Relaxed structures: Ibam Ba2ZnBi2(011) on P21/m ZrSe3(001)

2 cells of Ba2ZnBi2(011) on 6 of ZrSe3(001), with [100] along [010]; the film is strained by +3.0% and +1.3% in the plane and −1.5% along its normal. The learned potential PET-MAD placed the film on the substrate, for up to three pairs of terminations. DFT then relaxed up to 6 Å on each side of the interface, with the rest of the substrate held and the rest of the film rigid, and the same atoms of each slab alone.

The interface (28 Ba, 28 Bi, 108 Se, 14 Zn and 36 Zr atoms), relaxed in r2SCAN+rVV10:
214
Lattice="7.522 0 0 0 16.253 0 0 0 61.44" pbc="T T F"
Se 0.933 2.155 6.923
Se 4.694 2.155 6.923
Se 0.942 5.232 6.898
Se 4.703 5.232 6.898
Se 0.933 7.573 6.923
Se 4.694 7.573 6.923
Se 0.942 10.65 6.898
Se 4.703 10.65 6.898
Se 0.933 12.99 6.923
Se 4.694 12.99 6.923
Se 0.942 16.068 6.898
Se 4.703 16.068 6.898
Zr 2.818 0.978 8.544
Zr 6.579 0.978 8.544
Zr 2.818 6.396 8.544
Zr 6.579 6.396 8.544
Zr 2.818 11.813 8.544
Zr 6.579 11.813 8.544
Se 2.821 3.69 9.531
Se 6.582 3.69 9.531
Se 2.821 9.107 9.531
Se 6.582 9.107 9.531
Se 2.821 14.525 9.531
Se 6.582 14.525 9.531
Se 0.939 0.977 10.526
Se 4.7 0.977 10.526
Se 0.939 6.395 10.526
Se 4.7 6.395 10.526
Se 0.939 11.813 10.526
Se 4.7 11.813 10.526
Zr 0.94 3.688 11.512
Zr 4.701 3.688 11.512
Zr 0.94 9.106 11.512
Zr 4.701 9.106 11.512
Zr 0.94 14.524 11.512
Zr 4.701 14.524 11.512
Se 2.821 2.49 13.117
Se 6.582 2.49 13.117
Se 2.821 7.908 13.117
Se 6.582 7.908 13.117
Se 2.821 13.325 13.117
Se 6.582 13.325 13.117
Se 2.821 4.844 13.174
Se 6.582 4.844 13.174
Se 2.821 10.261 13.174
Se 6.582 10.261 13.174
Se 2.821 15.679 13.174
Se 6.582 15.679 13.174
Se 0.94 1.056 16.353
Se 4.701 1.056 16.353
Se 0.94 3.41 16.411
Se 4.701 3.41 16.411
Se 0.94 6.474 16.353
Se 4.701 6.474 16.353
Se 0.94 8.828 16.411
Se 4.701 8.828 16.411
Se 0.94 11.892 16.353
Se 4.701 11.892 16.353
Se 0.94 14.245 16.411
Se 4.701 14.245 16.411
Zr 2.821 2.211 18.015
Zr 6.582 2.211 18.015
Zr 2.821 7.629 18.015
Zr 6.582 7.629 18.015
Zr 2.821 13.047 18.015
Zr 6.582 13.047 18.015
Se 2.821 4.924 18.988
Se 6.582 4.924 18.988
Se 2.821 10.342 18.988
Se 6.582 10.342 18.988
Se 2.821 15.76 18.988
Se 6.582 15.76 18.988
Se 0.94 2.209 20.004
Se 4.701 2.209 20.004
Se 0.94 7.627 20.004
Se 4.701 7.627 20.004
Se 0.94 13.045 20.004
Se 4.701 13.045 20.004
Zr 0.94 4.922 20.976
Zr 4.701 4.922 20.976
Zr 0.94 10.34 20.976
Zr 4.701 10.34 20.976
Zr 0.94 15.758 20.976
Zr 4.701 15.758 20.976
Se 2.821 0.66 22.638
Se 6.582 0.66 22.638
Se 2.821 3.724 22.581
Se 6.582 3.724 22.581
Se 2.821 6.078 22.638
Se 6.582 6.078 22.638
Se 2.821 9.141 22.581
Se 6.582 9.141 22.581
Se 2.821 11.495 22.638
Se 6.582 11.495 22.638
Se 2.821 14.559 22.581
Se 6.582 14.559 22.581
Se 0.94 2.29 25.817
Se 4.701 2.29 25.817
Se 0.94 7.708 25.817
Se 4.701 7.708 25.817
Se 0.94 13.125 25.817
Se 4.701 13.125 25.817
Se 0.94 4.644 25.875
Se 4.701 4.644 25.875
Se 0.94 10.062 25.875
Se 4.701 10.062 25.875
Se 0.94 15.479 25.875
Se 4.701 15.479 25.875
Zr 2.821 3.445 27.479
Zr 6.582 3.445 27.479
Zr 2.821 8.863 27.479
Zr 6.582 8.863 27.479
Zr 2.821 14.281 27.479
Zr 6.582 14.281 27.479
Se 2.831 0.724 28.47
Se 6.569 0.736 28.475
Se 6.572 6.148 28.522
Se 2.813 6.159 28.513
Se 2.833 11.574 28.473
Se 6.576 11.581 28.464
Se 0.942 3.446 29.436
Se 0.946 8.847 29.45
Se 0.94 14.276 29.448
Se 4.703 3.449 29.452
Se 4.707 8.852 29.451
Se 4.703 14.281 29.472
Zr 0.948 0.694 30.439
Zr 0.949 11.587 30.446
Zr 4.714 0.717 30.49
Zr 0.933 6.155 30.507
Zr 4.676 6.156 30.531
Zr 4.723 11.586 30.485
Se 2.8 2.038 31.877
Se 6.61 10.236 31.898
Se 6.64 2.075 31.956
Se 2.863 10.202 31.969
Se 6.575 4.784 32.069
Se 2.79 4.86 32.081
Se 6.554 7.477 32.136
Se 2.823 7.558 32.104
Se 2.785 12.91 32.081
Se 6.584 12.867 32.097
Se 6.582 15.597 32.112
Se 2.771 15.672 32.132
Zn 4.508 7.927 34.146
Zn 0.665 16.138 34.118
Ba 4.657 2.901 34.258
Ba 0.963 11.029 34.377
Ba 4.245 14.09 34.799
Ba 0.439 5.945 34.897
Bi 1.335 2.303 35.117
Bi 5.13 10.376 35.094
Bi 3.995 5.92 35.791
Bi 0.233 14.091 35.764
Bi 3.284 0.813 37.03
Bi 7.031 8.928 37.081
Ba 6.913 0.915 37.565
Ba 3.164 9.024 37.569
Zn 1.858 14.725 37.845
Zn 5.603 6.585 37.881
Ba 3.243 4.082 38.7
Ba 7.003 12.231 38.693
Bi 7.04 4.375 38.828
Bi 3.273 12.505 38.808
Bi 3.947 7.201 40.326
Bi 0.186 15.328 40.326
Ba 0.199 7.526 40.473
Ba 3.96 15.653 40.473
Zn 5.525 4.975 41.164
Zn 1.764 13.101 41.164
Ba 0.191 2.425 41.857
Ba 3.952 10.552 41.857
Bi 3.936 2.757 42.003
Bi 0.175 10.884 42.003
Bi 7.092 5.61 43.462
Bi 3.331 13.737 43.462
Ba 3.311 5.94 43.605
Ba 7.072 14.066 43.605
Zn 5.503 3.388 44.297
Zn 1.742 11.514 44.297
Ba 3.312 0.838 44.991
Ba 7.073 8.964 44.991
Bi 7.087 1.165 45.137
Bi 3.326 9.292 45.137
Bi 3.947 4.023 46.595
Bi 0.186 12.149 46.595
Ba 0.199 4.348 46.742
Ba 3.96 12.474 46.742
Zn 5.525 1.796 47.433
Zn 1.764 9.922 47.433
Ba 3.952 7.373 48.126
Ba 0.191 15.5 48.126
Bi 0.175 7.705 48.272
Bi 3.936 15.831 48.272
Bi 7.092 2.432 49.73
Bi 3.331 10.558 49.73
Ba 3.311 2.761 49.874
Ba 7.072 10.887 49.874
Zn 5.466 0.2 50.58
Zn 1.705 8.326 50.58
Ba 6.941 5.708 51.2
Ba 3.18 13.835 51.2
Bi 3.315 6.125 51.487
Bi 7.076 14.251 51.487
Bi 4.01 0.844 52.895
Bi 0.249 8.97 52.895
Ba 0.194 1.203 52.994
Ba 3.955 9.33 52.994
Zn 1.347 6.579 53.602
Zn 5.108 14.706 53.602
Ba 3.877 4.091 54.328
Ba 0.116 12.217 54.328
Bi 0.263 4.371 54.541
Bi 4.024 12.498 54.541

The strained slab of Ibam Ba2ZnBi2(011) alone (28 Ba, 28 Bi and 14 Zn atoms), relaxed in r2SCAN+rVV10:
70
Lattice="7.522 0 0 0 16.253 0 0 0 34.56" pbc="T T F"
Bi 7.391 2.325 7.003
Bi 3.636 10.452 7.004
Ba 3.58 2.39 7.311
Ba 7.347 10.517 7.311
Zn 3.955 7.939 7.399
Zn 0.193 16.066 7.397
Ba 0.068 5.521 8.665
Bi 3.908 5.672 8.725
Ba 3.829 13.647 8.665
Bi 0.147 13.799 8.725
Bi 3.37 0.585 10.248
Bi 7.132 8.712 10.249
Ba 7.059 0.978 10.455
Ba 3.299 9.104 10.455
Zn 5.478 6.566 11.045
Zn 1.717 14.693 11.045
Ba 3.309 3.917 11.801
Ba 7.07 12.043 11.801
Bi 7.039 4.269 11.901
Bi 3.278 12.395 11.902
Bi 3.95 7.121 13.381
Bi 0.19 15.247 13.381
Ba 0.203 7.446 13.528
Ba 3.964 15.572 13.528
Zn 5.528 4.894 14.219
Zn 1.767 13.021 14.219
Ba 0.194 2.345 14.912
Ba 3.955 10.471 14.912
Bi 3.939 2.676 15.058
Bi 0.178 10.803 15.058
Bi 7.096 5.53 16.516
Bi 3.335 13.656 16.516
Ba 3.315 5.859 16.66
Ba 7.076 13.986 16.66
Zn 5.507 3.307 17.351
Zn 1.746 11.434 17.351
Ba 3.315 0.757 18.046
Ba 7.076 8.884 18.046
Bi 7.09 1.085 18.192
Bi 3.329 9.211 18.192
Bi 3.95 3.942 19.649
Bi 0.19 12.069 19.649
Ba 0.203 4.267 19.797
Ba 3.964 12.393 19.797
Zn 5.528 1.715 20.488
Zn 1.767 9.842 20.488
Ba 3.955 7.293 21.18
Ba 0.194 15.419 21.18
Bi 0.178 7.624 21.326
Bi 3.939 15.751 21.326
Bi 7.096 2.351 22.785
Bi 3.335 10.478 22.785
Ba 3.315 2.68 22.928
Ba 7.076 10.807 22.928
Zn 5.47 0.119 23.634
Zn 1.709 8.246 23.634
Ba 6.944 5.628 24.255
Ba 3.183 13.754 24.255
Bi 3.319 6.044 24.542
Bi 7.08 14.17 24.542
Bi 4.013 0.763 25.949
Bi 0.252 8.889 25.949
Ba 0.198 1.123 26.048
Ba 3.958 9.249 26.048
Zn 1.35 6.499 26.657
Zn 5.111 14.625 26.657
Ba 3.88 4.01 27.383
Ba 0.119 12.137 27.383
Bi 0.266 4.29 27.596
Bi 4.027 12.417 27.596
